Relaxed crystal structures

Ti5O9 (P-1), relaxed in HSE06:
{"group": "P-1", "cell": {"a": 5.624, "b": 7.106, "c": 8.457, "alpha": 69.81, "beta": 75.11, "gamma": 71.32}, "sites": [["Ti", "1a", 0, 0, 0], ["Ti", "1c", 0, 0.5, 0], ["Ti", "2i", 0.2702, 0.1765, 0.5782], ["Ti", "2i", 0.2767, 0.6747, 0.5814], ["Ti", "2i", 0.3441, 0.145, 0.2036], ["Ti", "2i", 0.3552, 0.6459, 0.2079], ["O", "2i", 0.0043, 0.6982, 0.7605], ["O", "2i", 0.0638, 0.6992, 0.413], ["O", "2i", 0.0959, 0.6943, 0.0831], ["O", "2i", 0.2704, 0.9557, 0.1402], ["O", "2i", 0.2931, 0.9899, 0.7895], ["O", "2i", 0.3102, 0.9795, 0.4556], ["O", "2i", 0.3794, 0.3447, 0.9813], ["O", "2i", 0.4057, 0.3521, 0.3239], ["O", "2i", 0.4254, 0.3605, 0.6322]]}

MgFeTi4O10 (Amm2), relaxed in HSE06:
{"group": "Amm2", "cell": {"a": 10.054, "b": 3.718, "c": 9.733}, "sites": [["Mg", "2a", 0, 0, 0], ["Fe", "2b", 0.5, 0, 0.3882], ["Ti", "4c", 0.1816, 0, 0.3272], ["Ti", "4c", 0.3152, 0, 0.061], ["O", "2a", 0, 0, 0.4105], ["O", "2b", 0.5, 0, 0.9898], ["O", "4c", 0.1368, 0, 0.1493], ["O", "4c", 0.1874, 0, 0.8814], ["O", "4c", 0.3073, 0, 0.509], ["O", "4c", 0.3604, 0, 0.2406]]}

Mn2Ti3O8 (R-3m), relaxed in HSE06:
{"group": "R-3m", "cell": {"a": 5.966, "c": 14.855}, "sites": [["Mn", "6c", 0, 0, 0.3812], ["Ti", "9d", 0.5, 0, 0.5], ["O", "6c", 0, 0, 0.2402], ["O", "18h", 0.8203, 0.1797, 0.4342]]}

Mn2Ti3O8 (Pmna), relaxed in HSE06:
{"group": "Pmna", "cell": {"a": 6.007, "b": 6.115, "c": 8.35}, "sites": [["Mn", "4h", 0, 0.2501, 0.6178], ["Ti", "2d", 0, 0.5, 0], ["Ti", "4g", 0.25, 0.2367, 0.25], ["O", "4h", 0, 0.0485, 0.2712], ["O", "4h", 0, 0.4777, 0.236], ["O", "8i", 0.2313, 0.282, 0.0238]]}

MnTi2O5 (Cmcm), relaxed in HSE06:
{"group": "Cmcm", "cell": {"a": 3.702, "b": 9.88, "c": 10.241}, "sites": [["Mn", "4c", 0, 0.192, 0.25], ["Ti", "8f", 0, 0.1312, 0.5665], ["O", "4c", 0, 0.7973, 0.25], ["O", "8f", 0, 0.0451, 0.109], ["O", "8f", 0, 0.3145, 0.057]]}
